Relaxed structures from a DFT study of COOH adsorbed on Mo(110) precovered with 10.7 F per nm²

They can include metastable forms and reference structures, such as a clean host or a free molecule. Learned potentials proposed many of the starting structures, and made any amorphous part.

A slab (CF12HMo64O2), relaxed in rev-vdW-DF2 with the first 32 atoms held:
80
Lattice="10.9074 0 0 -3.6358 10.2836 0 0 0 22.5" pbc="T T F"
Mo 0 0 6
Mo 2.727 0 6
Mo 5.454 0 6
Mo 8.181 0 6
Mo -0.909 2.571 6
Mo 1.818 2.571 6
Mo 4.545 2.571 6
Mo 7.272 2.571 6
Mo -1.818 5.142 6
Mo 0.909 5.142 6
Mo 3.636 5.142 6
Mo 6.363 5.142 6
Mo -2.727 7.713 6
Mo 0 7.713 6
Mo 2.727 7.713 6
Mo 5.454 7.713 6
Mo 0.909 1.285 8.226
Mo 3.636 1.285 8.226
Mo 6.363 1.285 8.226
Mo 9.089 1.285 8.226
Mo 0 3.856 8.226
Mo 2.727 3.856 8.226
Mo 5.454 3.856 8.226
Mo 8.181 3.856 8.226
Mo -0.909 6.427 8.226
Mo 1.818 6.427 8.226
Mo 4.545 6.427 8.226
Mo 7.272 6.427 8.226
Mo -1.818 8.998 8.226
Mo 0.909 8.998 8.226
Mo 3.636 8.998 8.226
Mo 6.363 8.998 8.226
Mo 1.822 2.565 10.429
Mo 7.268 2.552 10.441
Mo 0.908 5.135 10.437
Mo 6.377 5.139 10.422
Mo -0.022 7.706 10.436
Mo 4.507 10.275 10.419
Mo 4.56 2.556 10.491
Mo 9.995 2.561 10.458
Mo -1.807 5.127 10.537
Mo 3.649 5.142 10.47
Mo -2.679 7.684 10.507
Mo 2.731 7.702 10.527
Mo 5.447 7.7 10.457
Mo -3.608 10.256 10.459
Mo -0.915 10.281 10.453
Mo 1.826 10.274 10.529
Mo 6.319 9.046 12.507
Mo 9.124 1.265 12.561
Mo 3.627 1.402 12.586
Mo 8.169 3.839 12.611
Mo 5.543 3.852 12.58
Mo 7.23 6.412 12.634
Mo 1.778 6.461 12.599
Mo 0.843 8.998 12.605
Mo 0.881 1.256 12.657
Mo 0.212 3.863 12.677
Mo 2.736 3.854 12.666
Mo 4.736 6.338 12.688
Mo 6.503 1.31 12.795
Mo -0.732 6.462 12.811
Mo -1.682 8.967 12.773
Mo 3.845 9.095 12.788
F 4.74 0.322 14.017
F 2.071 8.072 14.028
F 7.372 8.077 14.04
O 9.446 2.852 14.057
F 2.991 5.52 14.057
F 8.405 5.455 14.071
C -0.301 2.137 14.232
F 1.646 0.131 14.318
F 3.349 2.694 14.276
F 6.132 2.756 14.303
F 0.059 5.165 14.33
F 4.606 7.718 14.259
F 7.263 0.144 14.395
F -1.005 7.767 14.404
O -0.065 1.955 15.531
H 0.708 1.355 15.621

A slab (CF12HMo64O2), relaxed in rev-vdW-DF2 with the first 32 atoms held:
80
Lattice="10.9074 0 0 -3.6358 10.2836 0 0 0 22.5" pbc="T T F"
Mo 0 0 6
Mo 2.727 0 6
Mo 5.454 0 6
Mo 8.181 0 6
Mo -0.909 2.571 6
Mo 1.818 2.571 6
Mo 4.545 2.571 6
Mo 7.272 2.571 6
Mo -1.818 5.142 6
Mo 0.909 5.142 6
Mo 3.636 5.142 6
Mo 6.363 5.142 6
Mo -2.727 7.713 6
Mo 0 7.713 6
Mo 2.727 7.713 6
Mo 5.454 7.713 6
Mo 0.909 1.285 8.226
Mo 3.636 1.285 8.226
Mo 6.363 1.285 8.226
Mo 9.089 1.285 8.226
Mo 0 3.856 8.226
Mo 2.727 3.856 8.226
Mo 5.454 3.856 8.226
Mo 8.181 3.856 8.226
Mo -0.909 6.427 8.226
Mo 1.818 6.427 8.226
Mo 4.545 6.427 8.226
Mo 7.272 6.427 8.226
Mo -1.818 8.998 8.226
Mo 0.909 8.998 8.226
Mo 3.636 8.998 8.226
Mo 6.363 8.998 8.226
Mo 2.704 0.01 10.446
Mo 1.814 2.557 10.445
Mo 0.9 5.14 10.426
Mo 6.362 5.143 10.43
Mo -0.005 7.717 10.449
Mo 5.451 7.716 10.434
Mo 4.499 10.278 10.42
Mo 4.561 2.564 10.496
Mo 7.249 2.553 10.454
Mo 9.994 2.563 10.462
Mo -1.796 5.137 10.512
Mo 3.669 5.127 10.531
Mo -2.679 7.69 10.522
Mo 2.766 7.674 10.524
Mo -3.616 10.263 10.462
Mo 1.839 10.255 10.45
Mo 9.11 1.258 12.547
Mo 6.312 9.037 12.504
Mo 0.852 9.07 12.525
Mo 3.729 1.266 12.562
Mo 8.186 3.896 12.594
Mo 1.76 6.429 12.605
Mo 7.231 6.465 12.594
Mo 0.832 1.276 12.687
Mo 2.637 3.837 12.662
Mo 0.2 3.858 12.707
Mo 6.331 1.245 12.757
Mo 5.661 3.826 12.755
Mo -0.73 6.438 12.801
Mo 4.735 6.412 12.773
Mo -1.653 9.048 12.807
Mo 3.807 9.043 12.777
F 1.962 8.077 14.001
F 7.411 8.112 14.03
O 9.296 2.797 14.077
F 2.905 5.474 14.075
F 8.347 5.5 14.071
C -0.414 2.144 14.247
F 3.446 2.644 14.177
F 7.021 0.07 14.344
F 5.396 5.134 14.336
F 4.485 7.77 14.332
F 1.591 0.183 14.356
F 6.099 2.538 14.359
F -0.038 5.122 14.353
F -0.96 7.783 14.373
O -0.206 1.909 15.543
H 0.582 1.328 15.629

A slab (CF12HMo64O2), relaxed in rev-vdW-DF2 with the first 32 atoms held:
80
Lattice="10.9074 0 0 -3.6358 10.2836 0 0 0 22.5" pbc="T T F"
Mo 0 0 6
Mo 2.727 0 6
Mo 5.454 0 6
Mo 8.181 0 6
Mo -0.909 2.571 6
Mo 1.818 2.571 6
Mo 4.545 2.571 6
Mo 7.272 2.571 6
Mo -1.818 5.142 6
Mo 0.909 5.142 6
Mo 3.636 5.142 6
Mo 6.363 5.142 6
Mo -2.727 7.713 6
Mo 0 7.713 6
Mo 2.727 7.713 6
Mo 5.454 7.713 6
Mo 0.909 1.285 8.226
Mo 3.636 1.285 8.226
Mo 6.363 1.285 8.226
Mo 9.089 1.285 8.226
Mo 0 3.856 8.226
Mo 2.727 3.856 8.226
Mo 5.454 3.856 8.226
Mo 8.181 3.856 8.226
Mo -0.909 6.427 8.226
Mo 1.818 6.427 8.226
Mo 4.545 6.427 8.226
Mo 7.272 6.427 8.226
Mo -1.818 8.998 8.226
Mo 0.909 8.998 8.226
Mo 3.636 8.998 8.226
Mo 6.363 8.998 8.226
Mo 4.55 2.546 10.418
Mo 9.996 2.549 10.407
Mo 3.631 5.122 10.44
Mo 9.083 5.128 10.434
Mo 2.723 7.699 10.432
Mo 8.176 7.715 10.421
Mo 4.522 10.251 10.426
Mo 5.453 0 10.459
Mo 10.901 0.009 10.462
Mo 1.808 2.566 10.47
Mo 7.266 2.559 10.495
Mo 0.913 5.141 10.498
Mo 6.375 5.133 10.526
Mo 0.035 7.699 10.524
Mo 5.486 7.695 10.495
Mo -0.892 10.274 10.523
Mo 3.661 1.302 12.65
Mo 2.888 3.787 12.598
Mo 8.347 3.856 12.619
Mo -0.949 6.486 12.611
Mo 4.507 6.502 12.594
Mo 6.495 8.919 12.639
Mo -1.898 9.018 12.625
Mo 3.643 9.05 12.559
Mo 9.176 1.271 12.656
Mo 0.931 1.375 12.652
Mo 6.399 1.384 12.662
Mo -0.077 3.836 12.667
Mo 5.382 3.811 12.693
Mo 1.14 8.908 12.731
Mo 2.009 6.38 12.791
Mo 7.511 6.374 12.809
F 2.143 0.363 14.062
F 7.633 0.434 14.117
F 5.516 5.434 14.074
F 0.121 5.459 14.076
F -0.708 8.081 14.069
F 4.748 8.105 14.065
F 4.732 0.282 14.163
F 6.137 2.723 14.296
F 2.555 4.906 14.299
F 7.983 4.948 14.347
F 7.28 7.826 14.329
C 10.089 1.933 14.441
O 0.341 2.59 14.378
F 1.815 7.723 14.38
H 8.851 1.238 15.688
O 9.696 1.735 15.695

A slab (CF12HMo64O2), relaxed in rev-vdW-DF2 with the first 32 atoms held:
80
Lattice="10.9074 0 0 -3.6358 10.2836 0 0 0 22.5" pbc="T T F"
Mo 0 0 6
Mo 2.727 0 6
Mo 5.454 0 6
Mo 8.181 0 6
Mo -0.909 2.571 6
Mo 1.818 2.571 6
Mo 4.545 2.571 6
Mo 7.272 2.571 6
Mo -1.818 5.142 6
Mo 0.909 5.142 6
Mo 3.636 5.142 6
Mo 6.363 5.142 6
Mo -2.727 7.713 6
Mo 0 7.713 6
Mo 2.727 7.713 6
Mo 5.454 7.713 6
Mo 0.909 1.285 8.226
Mo 3.636 1.285 8.226
Mo 6.363 1.285 8.226
Mo 9.089 1.285 8.226
Mo 0 3.856 8.226
Mo 2.727 3.856 8.226
Mo 5.454 3.856 8.226
Mo 8.181 3.856 8.226
Mo -0.909 6.427 8.226
Mo 1.818 6.427 8.226
Mo 4.545 6.427 8.226
Mo 7.272 6.427 8.226
Mo -1.818 8.998 8.226
Mo 0.909 8.998 8.226
Mo 3.636 8.998 8.226
Mo 6.363 8.998 8.226
Mo 1.822 2.566 10.427
Mo 0.892 5.137 10.428
Mo 6.376 5.128 10.433
Mo -0.023 7.707 10.433
Mo -0.912 10.281 10.443
Mo 4.507 10.275 10.418
Mo -0.908 2.565 10.462
Mo 4.572 2.555 10.492
Mo 7.267 2.555 10.451
Mo -1.808 5.124 10.545
Mo 3.653 5.134 10.472
Mo -2.676 7.681 10.51
Mo 2.73 7.701 10.522
Mo 5.449 7.696 10.458
Mo -3.6 10.256 10.462
Mo 1.834 10.27 10.523
Mo 6.328 9.044 12.505
Mo 9.159 1.252 12.551
Mo 3.65 1.383 12.575
Mo 5.532 3.821 12.639
Mo 8.135 3.812 12.63
Mo 2.722 3.879 12.605
Mo 7.224 6.396 12.636
Mo 1.767 6.472 12.59
Mo 0.853 9.026 12.604
Mo 0.921 1.276 12.678
Mo 0.2 3.861 12.694
Mo 4.744 6.339 12.69
Mo 6.535 1.268 12.802
Mo -0.726 6.47 12.805
Mo -1.67 8.989 12.781
Mo 3.854 9.073 12.791
F 4.733 0.34 14.049
F 2.994 5.528 14.028
F 2.068 8.073 14.023
F 7.376 8.072 14.034
O 9.449 2.831 14.056
F 3.808 2.946 14.12
F 8.382 5.438 14.076
C -0.311 2.098 14.244
F 6.427 2.806 14.292
F 0.032 5.157 14.336
F 4.601 7.7 14.268
F 1.645 0.12 14.351
F 7.249 0.098 14.407
F -1.018 7.76 14.402
O -0.124 1.868 15.544
H 0.631 1.244 15.634

A slab (CF12HMo64O2), relaxed in rev-vdW-DF2 with the first 32 atoms held:
80
Lattice="10.9074 0 0 -3.6358 10.2836 0 0 0 22.5" pbc="T T F"
Mo 0 0 6
Mo 2.727 0 6
Mo 5.454 0 6
Mo 8.181 0 6
Mo -0.909 2.571 6
Mo 1.818 2.571 6
Mo 4.545 2.571 6
Mo 7.272 2.571 6
Mo -1.818 5.142 6
Mo 0.909 5.142 6
Mo 3.636 5.142 6
Mo 6.363 5.142 6
Mo -2.727 7.713 6
Mo 0 7.713 6
Mo 2.727 7.713 6
Mo 5.454 7.713 6
Mo 0.909 1.285 8.226
Mo 3.636 1.285 8.226
Mo 6.363 1.285 8.226
Mo 9.089 1.285 8.226
Mo 0 3.856 8.226
Mo 2.727 3.856 8.226
Mo 5.454 3.856 8.226
Mo 8.181 3.856 8.226
Mo -0.909 6.427 8.226
Mo 1.818 6.427 8.226
Mo 4.545 6.427 8.226
Mo 7.272 6.427 8.226
Mo -1.818 8.998 8.226
Mo 0.909 8.998 8.226
Mo 3.636 8.998 8.226
Mo 6.363 8.998 8.226
Mo -0.896 2.564 10.45
Mo 1.817 2.561 10.427
Mo 0.903 5.141 10.425
Mo 6.357 5.131 10.449
Mo -0.015 7.707 10.428
Mo -0.924 10.278 10.443
Mo 4.525 10.272 10.389
Mo 7.261 2.535 10.459
Mo 4.554 2.557 10.529
Mo -1.8 5.127 10.519
Mo 3.674 5.128 10.512
Mo -2.69 7.689 10.522
Mo 2.753 7.693 10.504
Mo 5.459 7.717 10.45
Mo -3.61 10.264 10.484
Mo 1.817 10.27 10.492
Mo 6.304 9.044 12.531
Mo 3.618 1.338 12.589
Mo 9.102 1.25 12.585
Mo 2.704 3.868 12.621
Mo 8.182 3.88 12.607
Mo 7.256 6.418 12.592
Mo 1.774 6.497 12.587
Mo 0.865 9.038 12.59
Mo 6.552 1.225 12.705
Mo 0.902 1.267 12.683
Mo 0.205 3.845 12.681
Mo 3.764 9.001 12.658
Mo 5.664 3.838 12.806
Mo 4.731 6.325 12.775
Mo -0.716 6.462 12.804
Mo -1.651 9.011 12.791
F 4.811 0.341 14.034
F 2.1 8.129 14.028
F 7.422 8.082 14.015
O 9.395 2.823 14.064
F 3.731 2.854 14.117
F 2.89 5.5 14.054
F 8.415 5.483 14.065
C -0.338 2.125 14.242
F 4.627 7.875 14.24
F 6.327 2.497 14.338
F 0.039 5.136 14.323
F 1.613 0.123 14.369
F 5.404 5.137 14.403
F -0.965 7.777 14.396
O -0.126 1.919 15.543
H 0.63 1.297 15.632

A slab (F12Mo64), relaxed in rev-vdW-DF2 with the first 32 atoms held:
76
Lattice="10.9074 0 0 -3.6358 10.2836 0 0 0 22.5" pbc="T T F"
Mo 0 0 6
Mo 2.727 0 6
Mo 5.454 0 6
Mo 8.181 0 6
Mo -0.909 2.571 6
Mo 1.818 2.571 6
Mo 4.545 2.571 6
Mo 7.272 2.571 6
Mo -1.818 5.142 6
Mo 0.909 5.142 6
Mo 3.636 5.142 6
Mo 6.363 5.142 6
Mo -2.727 7.713 6
Mo 0 7.713 6
Mo 2.727 7.713 6
Mo 5.454 7.713 6
Mo 0.909 1.285 8.226
Mo 3.636 1.285 8.226
Mo 6.363 1.285 8.226
Mo 9.089 1.285 8.226
Mo 0 3.856 8.226
Mo 2.727 3.856 8.226
Mo 5.454 3.856 8.226
Mo 8.181 3.856 8.226
Mo -0.909 6.427 8.226
Mo 1.818 6.427 8.226
Mo 4.545 6.427 8.226
Mo 7.272 6.427 8.226
Mo -1.818 8.998 8.226
Mo 0.909 8.998 8.226
Mo 3.636 8.998 8.226
Mo 6.363 8.998 8.226
Mo 2.715 0.003 10.437
Mo 8.152 0.011 10.432
Mo 1.806 2.552 10.449
Mo 9.998 2.558 10.429
Mo 0.889 5.123 10.436
Mo 6.347 5.141 10.431
Mo 5.446 7.724 10.429
Mo 4.558 2.559 10.503
Mo 7.241 2.567 10.453
Mo -1.806 5.137 10.491
Mo 3.66 5.128 10.541
Mo -2.682 7.688 10.526
Mo -0.002 7.715 10.451
Mo 2.767 7.675 10.526
Mo -3.604 10.261 10.469
Mo 1.851 10.256 10.462
Mo 9.144 1.335 12.526
Mo 8.213 3.858 12.535
Mo 0.852 9.065 12.533
Mo 6.297 9.054 12.516
Mo 3.731 1.245 12.559
Mo 0.814 1.275 12.629
Mo 1.746 6.418 12.62
Mo 7.18 6.473 12.601
Mo 0.115 3.784 12.678
Mo 2.605 3.831 12.654
Mo 6.378 1.277 12.766
Mo 5.61 3.833 12.769
Mo -0.732 6.373 12.797
Mo 4.739 6.413 12.779
Mo -1.656 9.027 12.782
Mo 3.813 9.042 12.78
F 1.898 8.057 14.028
F 7.442 8.138 14.022
F 3.462 2.638 14.148
F 2.759 5.402 14.124
F 8.284 5.441 14.053
F 7.04 0.079 14.342
F 1.571 0.23 14.264
F -0.169 4.943 14.349
F -0.95 7.745 14.342
F 4.427 7.741 14.34
F 6.096 2.561 14.37
F 5.293 5.105 14.354
